Relaxed crystal structures

TaV2C (C2221), relaxed in r2SCAN:
{"group": "C222_1", "cell": {"a": 4.708, "b": 9.266, "c": 4.703}, "sites": [["Ta", "4a", 0.2702, 0, 0], ["V", "8c", 0.7931, 0.1769, 0.0406], ["C", "4b", 0, 0.3409, 0.25]]}
